Relaxed point defects in Ba3CuZrScO7 (P4/nmm)

Each is one defect in a periodic cell, named by the atoms that it adds and removes. Nearby atoms may have rearranged, and its site needn't be the most stable one. Unless it was free, the lattice is the bulk crystal's, which may come from another functional.

One O vacancy (Ba24Cu8O55Sc8Zr8, charge +2), loosely relaxed in r2SCAN:
103
Lattice="11.8009 0 0 0 11.8009 0 0 0 12.1531" pbc="T T T"
Cu 7.376 1.476 0.003
Cu 1.476 7.377 0.002
Cu 7.376 7.376 0.009
O 1.479 1.479 1.767
O 7.374 1.475 1.793
O 4.345 4.347 1.777
O 10.401 4.35 1.775
O 1.476 7.376 1.793
O 7.375 7.374 1.797
O 4.348 10.404 1.775
O 10.402 10.403 1.774
Ba 4.514 1.475 2.111
Ba 10.235 1.476 2.109
Ba 7.376 4.436 2.109
Ba 1.473 4.518 2.111
Ba 4.438 7.376 2.108
Ba 10.316 7.376 2.109
Ba 1.476 10.236 2.111
Ba 7.376 10.312 2.107
Zr 1.476 1.474 3.747
O 5.901 0.01 3.915
O 8.849 0.008 3.917
O 5.901 2.941 3.918
O 8.85 2.941 3.914
O 0.008 5.902 3.914
O 2.941 5.9 3.918
O 5.898 5.899 3.904
O 8.851 5.899 3.904
O 2.942 8.849 3.913
O 0.01 8.851 3.917
O 5.899 8.853 3.903
O 8.853 8.851 3.903
Zr 7.376 1.476 4.032
Sc 4.418 4.418 4
Sc 10.333 4.419 4
Zr 1.475 7.375 4.032
Zr 7.375 7.376 4.021
Sc 4.419 10.332 4.001
Sc 10.333 10.333 3.998
O 2.902 0.046 4.097
O 0.046 0.051 4.101
O 0.048 2.904 4.096
O 2.901 2.901 4.108
Ba 4.506 1.475 6.069
O 7.376 1.475 6.069
Ba 10.244 1.474 6.067
Ba 7.374 4.443 6.083
Ba 1.476 4.513 6.067
O 4.459 4.458 6.08
O 10.293 4.457 6.078
O 1.476 7.377 6.069
Ba 4.443 7.375 6.084
O 7.376 7.375 6.068
Ba 10.311 7.375 6.083
Ba 1.475 10.244 6.066
O 4.458 10.293 6.078
Ba 7.376 10.306 6.084
O 10.292 10.292 6.078
O 0.031 0.03 8.076
O 2.922 0.031 8.085
O 0.029 2.921 8.084
O 2.918 2.923 8.081
Zr 4.42 4.419 8.111
Zr 10.331 4.421 8.109
Zr 4.42 10.331 8.108
Zr 10.333 10.331 8.109
O 5.892 0.001 8.229
O 8.864 0.004 8.225
Sc 7.376 1.475 8.169
O 5.89 2.947 8.225
O 8.861 2.95 8.228
O 0.003 5.889 8.229
O 2.95 5.891 8.227
O 5.891 5.889 8.239
O 8.862 5.891 8.237
Sc 1.475 7.375 8.168
Sc 7.375 7.377 8.181
O 0.002 8.86 8.225
O 2.947 8.862 8.228
O 5.889 8.861 8.238
O 8.862 8.862 8.237
Sc 1.475 1.475 8.398
Ba 4.492 1.475 10.031
Ba 10.261 1.478 10.036
Ba 7.376 4.437 10.031
Ba 1.474 4.492 10.037
Ba 4.439 7.378 10.032
Ba 10.315 7.376 10.032
Ba 1.475 10.26 10.034
Ba 7.377 10.312 10.03
O 4.364 4.364 10.346
O 10.384 4.365 10.345
O 4.365 10.386 10.345
O 10.389 10.389 10.343
O 1.473 1.472 10.382
O 7.377 1.475 10.378
O 1.477 7.377 10.377
O 7.378 7.376 10.384
Cu 1.476 1.476 12.143
Cu 4.353 4.354 12.142
Cu 10.394 4.357 12.141
Cu 4.355 10.396 12.141
Cu 10.397 10.397 12.14

One Ba vacancy (Ba23Cu8O56Sc8Zr8, charge -2), loosely relaxed in r2SCAN:
103
Lattice="11.8009 0 0 0 11.8009 0 0 0 12.1531" pbc="T T T"
Cu 1.411 1.475 0.024
Cu 7.438 1.475 0.023
Cu 4.427 4.485 0.004
Cu 1.469 7.377 0.012
Cu 7.381 7.376 0.013
Cu 4.426 10.267 0.003
O 1.309 1.474 1.81
O 7.543 1.475 1.809
O 10.328 4.439 1.768
O 4.431 4.624 1.778
O 1.467 7.376 1.801
O 7.383 7.373 1.801
O 4.425 10.128 1.776
O 10.327 10.314 1.768
Ba 10.326 1.476 2.123
Ba 1.511 4.397 2.119
Ba 7.339 4.396 2.11
Ba 4.425 7.377 2.121
Ba 10.327 7.376 2.129
Ba 1.514 10.354 2.113
Ba 7.338 10.355 2.114
Sc 4.424 4.383 3.913
O 0.005 5.905 3.918
O 8.846 5.903 3.917
O 0.006 8.848 3.917
O 8.846 8.848 3.915
Sc 4.426 10.369 3.913
O 8.856 0.007 3.952
O 11.796 0.008 3.955
Zr 1.534 1.476 3.951
Zr 7.318 1.475 3.952
O 8.856 2.943 3.954
O 11.795 2.942 3.953
O 2.878 3.021 4.007
O 5.973 3.02 4.006
Sc 10.327 4.412 3.971
O 2.944 5.914 3.955
O 5.908 5.912 3.958
Zr 1.483 7.376 4.029
Zr 7.37 7.376 4.029
O 2.944 8.839 3.956
O 5.908 8.839 3.955
Sc 10.326 10.339 3.971
O 2.879 11.731 4.006
O 5.974 11.73 4.009
Ba 4.423 1.476 5.964
Ba 10.325 1.475 6.011
Ba 1.491 4.398 6.029
Ba 7.363 4.4 6.038
Ba 4.424 7.375 6.035
Ba 1.49 10.351 6.038
Ba 7.364 10.352 6.033
O 1.477 1.474 6.054
O 7.374 1.476 6.054
O 4.426 4.425 6.079
O 10.326 4.448 6.081
O 1.452 7.376 6.077
O 7.399 7.377 6.077
Ba 10.325 7.376 6.058
O 4.426 10.324 6.077
O 10.325 10.302 6.081
Sc 1.483 1.475 8.124
Sc 7.369 1.475 8.126
Zr 4.426 4.414 8.097
Zr 10.325 4.423 8.108
Zr 4.425 10.338 8.097
Zr 10.326 10.328 8.108
O 0 2.959 8.222
O 2.953 2.954 8.237
O 5.898 2.953 8.231
O 8.852 2.958 8.228
O 2.954 5.894 8.231
O 5.895 5.895 8.235
O 8.86 5.9 8.242
O 11.793 5.899 8.245
Sc 1.477 7.376 8.156
Sc 7.374 7.376 8.156
O 2.957 8.856 8.236
O 5.896 8.857 8.231
O 8.859 8.852 8.248
O 11.792 8.851 8.242
O 2.954 11.798 8.23
O 5.898 11.797 8.233
O 8.852 11.792 8.224
O 11.799 11.792 8.226
Ba 10.327 1.475 10.007
Ba 1.488 4.41 10.022
Ba 7.365 4.41 10.019
Ba 4.425 7.376 10.021
Ba 10.326 7.375 10.027
Ba 1.489 10.342 10.017
Ba 7.364 10.343 10.021
Ba 4.426 1.473 10.104
O 1.484 1.473 10.393
O 7.36 1.475 10.392
O 4.425 4.4 10.364
O 10.326 4.417 10.354
O 1.476 7.376 10.387
O 7.373 7.377 10.387
O 10.328 10.334 10.355
O 4.427 10.351 10.362
Cu 10.326 4.43 12.142
Cu 10.327 10.322 12.143

One Sc vacancy (Ba24Cu8O56Sc7Zr8, charge -3), relaxed in r2SCAN:
103
Lattice="11.8009 0 0 0 11.8009 0 0 0 12.1531" pbc="T T T"
Cu 7.377 7.375 0.018
Cu 1.476 1.475 0.1
O 7.376 1.475 1.788
O 4.429 4.429 1.767
O 10.325 4.43 1.767
O 1.475 7.374 1.788
O 7.376 7.375 1.802
O 4.429 10.326 1.767
O 10.326 10.326 1.767
O 1.475 1.472 1.857
Ba 4.448 1.475 2.133
Ba 10.306 1.475 2.133
Ba 1.476 4.448 2.132
Ba 7.377 4.416 2.124
Ba 4.416 7.375 2.124
Ba 10.337 7.375 2.124
Ba 1.475 10.305 2.133
Ba 7.377 10.336 2.124
O 2.962 2.961 3.905
O 5.919 2.955 3.91
O 8.834 2.955 3.904
O 11.791 2.962 3.908
O 2.955 5.918 3.91
O 5.909 5.909 3.901
O 8.844 5.908 3.905
O 11.797 5.919 3.907
O 2.956 8.833 3.904
O 5.909 8.843 3.903
O 8.844 8.843 3.898
O 11.797 8.833 3.91
O 2.962 11.79 3.911
O 5.919 11.797 3.906
O 8.834 11.796 3.909
O 11.79 11.79 3.908
Zr 1.476 1.475 4.002
Sc 4.425 4.425 3.999
Sc 10.328 4.425 3.998
Zr 7.377 7.376 4.038
Sc 4.425 10.327 3.998
Sc 10.327 10.327 3.998
Zr 7.377 1.475 4.082
Zr 1.476 7.376 4.082
O 1.477 1.477 5.94
O 7.378 1.476 6.083
Ba 7.377 4.404 6.098
O 4.472 4.471 6.061
O 10.28 4.471 6.062
O 1.477 7.377 6.083
Ba 4.405 7.375 6.098
O 7.378 7.377 6.063
Ba 10.348 7.376 6.099
O 4.473 10.277 6.061
Ba 7.377 10.347 6.098
O 10.278 10.278 6.061
Ba 4.231 1.476 6.201
Ba 10.522 1.475 6.2
Ba 1.476 4.23 6.201
Ba 1.476 10.521 6.2
Zr 4.448 4.447 8.118
Zr 10.306 4.447 8.118
Zr 4.448 10.304 8.117
Zr 10.305 10.304 8.118
Sc 7.377 1.475 8.199
O 3.046 3.045 8.182
O 5.924 2.975 8.214
O 8.829 2.976 8.218
O 11.706 3.045 8.182
O 2.977 5.924 8.215
O 5.924 5.921 8.243
O 8.832 5.922 8.246
O 11.778 5.922 8.217
Sc 1.476 7.376 8.199
Sc 7.377 7.376 8.181
O 2.976 8.829 8.217
O 5.922 8.829 8.246
O 8.83 8.83 8.246
O 11.776 8.827 8.214
O 3.047 11.706 8.182
O 11.707 11.705 8.182
O 5.926 11.774 8.215
O 8.83 11.777 8.215
Ba 4.206 1.475 9.917
Ba 10.549 1.475 9.918
Ba 1.476 4.203 9.917
Ba 1.477 10.547 9.917
Ba 7.378 4.402 10.038
Ba 4.403 7.377 10.038
Ba 10.351 7.376 10.038
Ba 7.377 10.349 10.038
O 7.376 1.474 10.375
O 4.456 4.454 10.358
O 10.299 4.454 10.359
O 1.477 7.38 10.376
O 7.376 7.374 10.402
O 4.456 10.297 10.359
O 10.298 10.296 10.358
O 1.478 1.476 10.523
Cu 7.377 1.475 12.148
Cu 4.432 4.431 12.141
Cu 10.322 4.432 12.142
Cu 1.476 7.377 12.149
Cu 4.433 10.321 12.141
Cu 10.321 10.32 12.141

One Zr vacancy (Ba24Cu8O56Sc8Zr7, charge -4), relaxed in r2SCAN:
103
Lattice="11.8009 0 0 0 11.8009 0 0 0 12.1531" pbc="T T T"
Cu 7.375 1.476 0.026
Cu 1.475 7.376 0.026
Cu 7.374 7.376 0.011
O 1.476 1.477 1.622
O 7.375 1.476 1.807
O 4.481 4.486 1.762
O 10.266 4.486 1.761
O 1.474 7.375 1.807
O 7.374 7.376 1.791
O 4.481 10.27 1.761
O 10.266 10.27 1.761
Ba 7.375 4.403 2.122
Ba 4.4 7.377 2.122
Ba 10.349 7.376 2.121
Ba 7.374 10.351 2.121
Ba 4.167 1.476 2.247
Ba 10.581 1.476 2.257
Ba 1.475 4.171 2.254
Ba 1.475 10.583 2.256
O 5.936 2.97 3.934
O 8.813 2.971 3.932
O 2.968 5.938 3.936
O 5.924 5.926 3.924
O 8.825 5.926 3.922
O 11.78 5.939 3.933
O 2.969 8.815 3.931
O 5.925 8.828 3.92
O 8.825 8.827 3.921
O 11.781 8.815 3.933
O 5.936 11.784 3.933
O 8.812 11.781 3.935
Zr 7.376 1.477 4.01
O 3.055 3.055 3.961
O 11.696 3.057 3.961
Sc 4.44 4.442 3.976
Sc 10.31 4.442 3.977
Zr 1.474 7.377 4.011
Zr 7.374 7.377 4.04
Sc 4.44 10.311 3.977
Sc 10.31 10.312 3.976
O 3.056 11.698 3.962
O 11.695 11.697 3.962
Ba 4.146 1.477 5.892
Ba 10.602 1.476 5.885
Ba 1.475 4.148 5.887
Ba 1.474 10.606 5.886
O 7.376 1.477 6.066
Ba 7.374 4.385 6.05
O 4.475 4.477 6.095
O 10.273 4.477 6.094
O 1.475 7.378 6.067
Ba 4.384 7.376 6.051
O 7.375 7.378 6.09
Ba 10.366 7.377 6.052
O 4.475 10.274 6.095
O 10.272 10.273 6.094
Ba 7.374 10.368 6.051
O 1.474 1.476 6.242
Sc 7.375 1.476 8.108
Zr 4.423 4.424 8.103
Zr 10.327 4.425 8.102
Sc 1.474 7.377 8.109
Zr 4.423 10.329 8.103
Zr 10.326 10.328 8.102
Sc 1.475 1.476 8.173
O 11.775 2.976 8.245
Sc 7.375 7.377 8.161
O 2.974 11.776 8.247
O 11.775 11.776 8.246
O 2.974 2.977 8.252
O 5.915 2.974 8.252
O 8.836 2.974 8.257
O 2.972 5.915 8.253
O 5.9 5.901 8.264
O 8.849 5.902 8.26
O 11.778 5.915 8.257
O 2.972 8.838 8.258
O 11.778 8.838 8.253
O 5.9 8.851 8.261
O 8.849 8.851 8.266
O 5.915 11.779 8.256
O 8.836 11.78 8.252
Ba 4.439 1.476 10.006
Ba 10.312 1.476 10.009
Ba 1.474 4.44 10.009
Ba 7.375 4.417 10.029
Ba 4.415 7.377 10.028
Ba 10.335 7.376 10.027
Ba 1.474 10.313 10.009
Ba 7.375 10.337 10.028
O 1.469 1.474 10.288
O 7.373 1.475 10.395
O 4.423 4.424 10.36
O 10.328 4.423 10.359
O 1.474 7.376 10.395
O 7.374 7.375 10.389
O 4.424 10.33 10.36
O 10.328 10.331 10.36
Cu 1.475 1.476 12.04
Cu 4.433 4.436 12.146
Cu 10.315 4.436 12.145
Cu 4.435 10.318 12.145
Cu 10.314 10.319 12.145

One interstitial O atom (Ba24Cu8O57Sc8Zr8, charge -2), loosely relaxed in r2SCAN:
105
Lattice="11.8009 0 0 0 11.8009 0 0 0 12.1531" pbc="T T T"
Cu 1.458 1.517 0
Cu 7.384 1.489 0.006
Cu 1.475 7.38 0.006
Cu 7.386 7.382 0.011
O 7.37 1.491 1.793
O 4.445 4.419 1.769
O 10.347 4.418 1.769
O 1.477 7.398 1.793
O 7.367 7.4 1.804
O 4.585 10.175 1.838
O 10.34 10.321 1.769
O 1.346 1.621 1.855
Ba 4.343 1.377 2.006
Ba 1.589 10.423 2.004
Ba 10.361 1.492 2.114
Ba 1.468 4.406 2.111
Ba 7.369 4.421 2.119
Ba 4.451 7.411 2.116
Ba 10.343 7.394 2.121
Ba 7.354 10.315 2.113
O 0.006 0.014 3.935
O 2.953 0.009 3.861
O 5.912 0.005 3.93
O 8.851 0.009 3.917
O 2.95 2.954 3.931
O 8.851 2.95 3.917
O 0.009 5.912 3.915
O 2.949 5.908 3.915
O 5.917 5.905 3.925
O 8.856 5.906 3.876
O 2.957 8.849 3.938
O 8.857 8.845 3.922
Zr 1.475 1.486 4.015
Zr 7.366 1.474 4.015
O 5.933 2.974 3.962
O 11.799 2.966 4.037
Sc 4.426 4.417 3.97
Sc 10.325 4.436 3.99
Zr 1.488 7.396 4.015
Zr 7.393 7.369 4.043
O 5.929 8.837 4.041
O 11.789 8.83 3.957
Sc 4.441 10.32 3.98
Sc 10.345 10.336 3.971
O 1.535 1.435 6.065
Ba 4.429 1.479 6.077
O 7.395 1.462 6.065
Ba 10.321 1.472 6.074
Ba 1.49 4.444 6.072
O 4.415 4.444 6.085
Ba 7.363 4.411 6.074
O 10.266 4.498 6.075
O 7.451 7.314 6.075
O 1.492 7.367 6.066
Ba 4.424 7.369 6.077
Ba 10.352 7.4 6.079
Ba 1.487 10.336 6.074
Ba 7.395 10.337 6.08
O 10.319 10.341 6.085
O 4.387 10.384 6.084
O 11.789 2.977 8.108
Zr 4.425 4.414 8.136
Zr 10.321 4.441 8.106
O 5.918 8.847 8.113
Zr 4.438 10.324 8.134
Zr 10.347 10.336 8.137
O 0.001 0.005 8.216
Sc 1.471 1.49 8.168
Sc 7.368 1.475 8.181
O 2.956 2.961 8.219
O 5.927 2.983 8.188
O 8.856 2.967 8.227
O 2.961 5.9 8.235
O 5.903 5.897 8.233
O 11.797 5.904 8.229
Sc 1.486 7.394 8.181
Sc 7.387 7.373 8.16
O 11.784 8.84 8.194
O 2.966 8.855 8.213
O 8.863 8.858 8.236
O 5.906 11.798 8.221
O 8.86 11.799 8.235
O 2.96 0 8.29
O 8.857 5.903 8.275
Ba 10.364 1.501 10.031
Ba 1.465 4.4 10.037
Ba 7.37 4.418 10.035
Ba 4.447 7.409 10.038
Ba 10.346 7.395 10.024
Ba 7.358 10.316 10.039
Ba 4.33 1.395 10.142
Ba 1.574 10.434 10.147
O 1.329 1.636 10.31
O 10.35 4.416 10.346
O 4.57 10.193 10.293
O 7.374 1.494 10.382
O 4.441 4.417 10.358
O 1.472 7.388 10.382
O 7.371 7.395 10.381
O 10.347 10.328 10.359
Cu 4.44 4.429 12.145
Cu 10.332 4.434 12.139
Cu 4.465 10.304 12.147
Cu 10.332 10.326 12.146
O 2.963 0.011 12.15

One interstitial O atom (Ba24Cu8O57Sc8Zr8, charge -1, atomic moments summing to 0.9 μB), loosely relaxed in r2SCAN:
105
Lattice="11.8009 0 0 0 11.8009 0 0 0 12.1531" pbc="T T T"
Cu 1.553 1.434 0.002
Cu 7.385 1.484 0.007
Cu 1.48 7.381 0.006
Cu 7.38 7.387 0.01
O 7.374 1.486 1.795
O 1.37 1.6 1.827
O 4.441 4.422 1.769
O 10.351 4.412 1.768
O 1.479 7.392 1.795
O 7.366 7.399 1.8
O 4.571 10.195 1.803
O 10.341 10.324 1.77
Ba 4.378 1.422 2.058
Ba 10.349 1.491 2.126
Ba 1.472 4.417 2.127
Ba 7.373 4.422 2.123
Ba 4.445 7.396 2.126
Ba 10.342 7.391 2.126
Ba 7.37 10.318 2.129
Ba 1.544 10.385 2.054
O 0.01 0.01 3.932
O 2.952 0.009 3.86
O 5.91 0.007 3.93
O 8.853 0.01 3.92
O 8.851 2.949 3.921
O 2.951 2.951 3.932
O 0.011 5.91 3.92
O 2.951 5.909 3.918
O 5.914 5.907 3.926
O 8.854 5.907 3.886
O 8.855 8.847 3.925
O 2.954 8.851 3.932
Zr 1.477 1.485 4.024
Zr 7.37 1.476 4.022
O 0.003 2.958 4.011
O 5.927 2.967 3.957
Sc 4.428 4.421 3.977
Sc 10.327 4.434 3.99
Zr 1.484 7.391 4.021
Zr 7.389 7.373 4.04
O 5.92 8.842 4.013
O 11.796 8.837 3.956
Sc 4.438 10.323 3.986
Sc 10.34 10.333 3.977
O 1.528 1.435 6.069
Ba 4.43 1.479 6.076
O 7.392 1.466 6.067
Ba 10.32 1.478 6.075
Ba 1.485 4.443 6.071
O 4.418 4.44 6.083
Ba 7.373 4.421 6.077
O 10.283 4.48 6.077
O 7.432 7.332 6.074
O 1.494 7.369 6.067
Ba 4.428 7.369 6.077
Ba 10.343 7.391 6.076
Ba 1.485 10.332 6.077
Ba 7.394 10.334 6.075
O 10.322 10.344 6.083
O 4.387 10.377 6.081
O 11.795 2.97 8.137
Zr 4.429 4.419 8.129
Zr 10.324 4.437 8.111
O 5.911 8.853 8.139
Zr 4.436 10.326 8.125
Zr 10.343 10.334 8.13
O 0.002 0.003 8.22
Sc 1.474 1.486 8.164
Sc 7.372 1.476 8.174
O 2.958 2.959 8.218
O 5.919 2.975 8.194
O 8.859 2.962 8.225
O -0.001 5.902 8.226
O 2.961 5.901 8.232
O 5.9 5.9 8.229
Sc 1.484 7.389 8.173
Sc 7.385 7.375 8.161
O 11.788 8.844 8.195
O 2.962 8.858 8.217
O 8.861 8.861 8.229
O 5.904 11.799 8.22
O 8.859 11.799 8.231
O 2.961 0.001 8.29
O 8.859 5.903 8.264
Ba 10.349 1.494 10.02
Ba 1.47 4.418 10.026
Ba 7.374 4.422 10.024
Ba 4.442 7.397 10.024
Ba 10.342 7.391 10.023
Ba 7.37 10.321 10.027
Ba 4.373 1.428 10.091
Ba 1.539 10.393 10.094
O 1.35 1.622 10.347
O 4.55 10.216 10.323
O 7.376 1.489 10.382
O 4.437 4.421 10.356
O 10.35 4.414 10.35
O 1.474 7.39 10.381
O 7.364 7.4 10.383
O 10.342 10.327 10.356
Cu 4.436 4.432 12.144
Cu 10.337 4.429 12.141
Cu 10.332 10.33 12.144
Cu 4.381 10.396 12.148
O 2.962 0.01 12.151

One interstitial Ba atom (Ba25Cu8O56Sc8Zr8, charge +2), relaxed in r2SCAN:
105
Lattice="11.8009 0 0 0 11.8009 0 0 0 12.1531" pbc="T T T"
Cu 7.306 1.542 0.042
Cu 1.304 1.675 0.027
Cu 10.336 4.437 0.019
Cu 4.426 4.46 0.014
Cu 1.477 7.476 0.043
Cu 7.204 7.571 0.042
Cu 10.324 10.352 0.016
Ba 3.466 11.347 0.062
O 4.728 10.068 1.651
O 1.406 1.591 1.805
O 7.354 1.572 1.837
O 10.341 4.442 1.802
O 4.439 4.472 1.802
O 1.435 7.442 1.837
O 7.332 7.462 1.827
O 10.322 10.346 1.804
Ba 7.406 4.494 2.149
Ba 10.302 7.389 2.149
Ba 10.327 1.538 2.153
Ba 1.456 4.468 2.151
Ba 4.402 7.345 2.193
Ba 7.45 10.392 2.192
Ba 4.542 1.769 2.267
Ba 1.228 10.25 2.273
O 2.967 0.025 3.644
O 5.892 0.077 3.941
O 8.846 5.949 3.926
O 2.924 8.899 3.944
O 0.012 0.022 3.982
O 8.858 0.067 3.964
Zr 1.506 1.488 4.04
O 0.031 2.962 4.016
O 2.973 2.98 3.987
O 5.924 3.028 4.017
O 8.857 2.991 3.961
Sc 10.332 4.461 4.022
O 0.002 5.938 3.953
O 2.925 5.936 3.966
O 5.904 5.961 3.963
O 8.839 8.889 3.967
O 11.771 8.87 4.017
Sc 4.427 10.368 4.008
Zr 7.404 1.528 4.083
Sc 4.428 4.517 4.058
Zr 1.467 7.39 4.083
Zr 7.368 7.426 4.076
O 5.9 8.899 4.082
Sc 10.281 10.367 4.061
O 1.609 1.381 6.085
Ba 4.459 1.544 6.107
O 7.393 1.501 6.104
Ba 10.358 1.528 6.104
Ba 1.468 4.437 6.104
O 4.415 4.523 6.105
Ba 7.398 4.486 6.106
O 10.308 4.493 6.112
O 1.489 7.398 6.104
Ba 4.428 7.449 6.101
O 7.417 7.373 6.103
Ba 10.31 7.398 6.105
Ba 1.45 10.336 6.105
Ba 7.347 10.368 6.102
O 10.278 10.386 6.107
O 4.314 10.484 6.11
Zr 4.424 4.509 8.113
Zr 10.332 4.464 8.148
O 5.888 8.908 8.133
Zr 4.426 10.369 8.146
Zr 10.285 10.37 8.116
O 0.005 0.009 8.222
O 8.866 0.061 8.248
Sc 1.499 1.489 8.208
Sc 7.405 1.533 8.17
O 0.013 2.977 8.189
O 2.98 2.986 8.219
O 5.912 3.028 8.2
O 2.934 5.928 8.243
O 5.894 5.949 8.25
Sc 1.463 7.389 8.171
Sc 7.366 7.428 8.176
O 8.844 8.9 8.245
O 11.767 8.879 8.2
O 5.885 0.057 8.261
O 8.86 3.003 8.258
O 8.855 5.941 8.292
O 11.795 5.932 8.264
O 2.938 8.909 8.258
O 2.98 0.011 8.531
Ba 4.546 1.718 9.934
Ba 1.277 10.245 9.93
Ba 4.392 7.354 10.01
Ba 7.436 10.403 10.013
Ba 10.331 1.533 10.055
Ba 1.463 4.464 10.055
Ba 7.396 4.493 10.063
Ba 10.304 7.399 10.063
O 1.405 1.58 10.41
O 7.34 1.558 10.41
O 10.347 4.441 10.379
O 4.432 4.462 10.37
O 1.452 7.451 10.41
O 7.32 7.474 10.422
O 10.329 10.351 10.372
O 4.677 10.114 10.513
Cu 5.427 9.354 12.151

One interstitial Ba atom (Ba25Cu8O56Sc8Zr8, charge +1, atomic moments summing to 0.4 μB), relaxed in r2SCAN:
105
Lattice="11.8009 0 0 0 11.8009 0 0 0 12.1531" pbc="T T T"
Cu 7.36 1.549 0.04
Cu 1.283 1.701 0.032
Cu 10.344 4.44 0.02
Cu 4.43 4.463 0.016
Cu 1.46 7.449 0.04
Cu 7.202 7.584 0.041
Cu 10.327 10.355 0.017
Ba 3.414 11.372 0.05
O 4.733 10.061 1.669
O 1.388 1.606 1.814
O 7.392 1.576 1.844
O 10.342 4.448 1.804
O 4.44 4.471 1.806
O 1.424 7.409 1.844
O 7.328 7.467 1.827
O 10.321 10.349 1.807
Ba 10.323 1.536 2.15
Ba 1.456 4.47 2.149
Ba 10.309 7.393 2.149
Ba 7.401 4.484 2.15
Ba 4.398 7.36 2.176
Ba 7.437 10.395 2.177
Ba 4.549 1.747 2.26
Ba 1.249 10.247 2.257
O 2.964 0.028 3.675
O 5.898 0.069 3.947
O 8.844 5.95 3.918
O 2.924 8.896 3.948
O 0.004 0.032 3.992
O 8.857 0.063 3.97
Zr 1.502 1.491 4.04
O 0.025 2.967 4.024
O 2.96 2.989 3.993
O 5.934 3.031 4.018
O 8.86 2.993 3.97
Sc 10.331 4.462 4.026
O 0 5.934 3.966
O 2.929 5.936 3.97
O 5.901 5.961 3.96
O 8.834 8.891 3.963
O 11.764 8.86 4.016
Sc 4.428 10.366 4.008
Zr 7.405 1.528 4.075
Sc 4.427 4.51 4.052
Zr 1.465 7.389 4.075
Zr 7.366 7.427 4.071
O 5.899 8.896 4.095
Sc 10.285 10.366 4.053
O 1.606 1.387 6.089
Ba 4.455 1.538 6.106
O 7.396 1.502 6.101
Ba 10.359 1.522 6.103
Ba 1.472 4.434 6.103
O 4.419 4.518 6.105
Ba 7.393 4.482 6.103
O 10.297 4.498 6.112
O 1.49 7.398 6.102
Ba 4.424 7.447 6.102
O 7.429 7.363 6.101
Ba 10.312 7.402 6.103
Ba 1.455 10.339 6.106
Ba 7.347 10.369 6.102
O 10.277 10.375 6.106
O 4.314 10.479 6.114
Zr 4.424 4.503 8.119
Zr 10.332 4.463 8.146
O 5.891 8.902 8.115
Zr 10.29 10.369 8.12
O -0.001 0.016 8.217
O 8.866 0.056 8.24
Sc 1.498 1.492 8.217
Sc 7.408 1.532 8.174
O 0.01 2.981 8.183
O 2.974 2.993 8.216
O 5.922 3.033 8.195
O 8.864 3.003 8.246
O 2.938 5.927 8.24
Sc 1.462 7.386 8.175
Sc 7.365 7.427 8.177
O 8.841 8.901 8.248
O 11.761 8.871 8.197
Zr 4.429 10.365 8.157
O 5.893 0.05 8.257
O 8.855 5.94 8.3
O 11.792 5.929 8.25
O 5.892 5.951 8.251
O 2.943 8.902 8.255
O 2.98 0.012 8.517
Ba 4.562 1.703 9.945
Ba 1.293 10.233 9.95
Ba 4.391 7.364 10.028
Ba 7.432 10.403 10.027
Ba 10.325 1.53 10.06
Ba 1.464 4.467 10.061
Ba 7.392 4.482 10.06
Ba 10.312 7.402 10.061
O 1.387 1.603 10.413
O 7.389 1.571 10.397
O 10.347 4.443 10.38
O 4.438 4.465 10.369
O 1.433 7.41 10.398
O 7.315 7.48 10.42
O 10.325 10.351 10.37
O 4.694 10.103 10.481
Cu 5.391 9.412 12.148
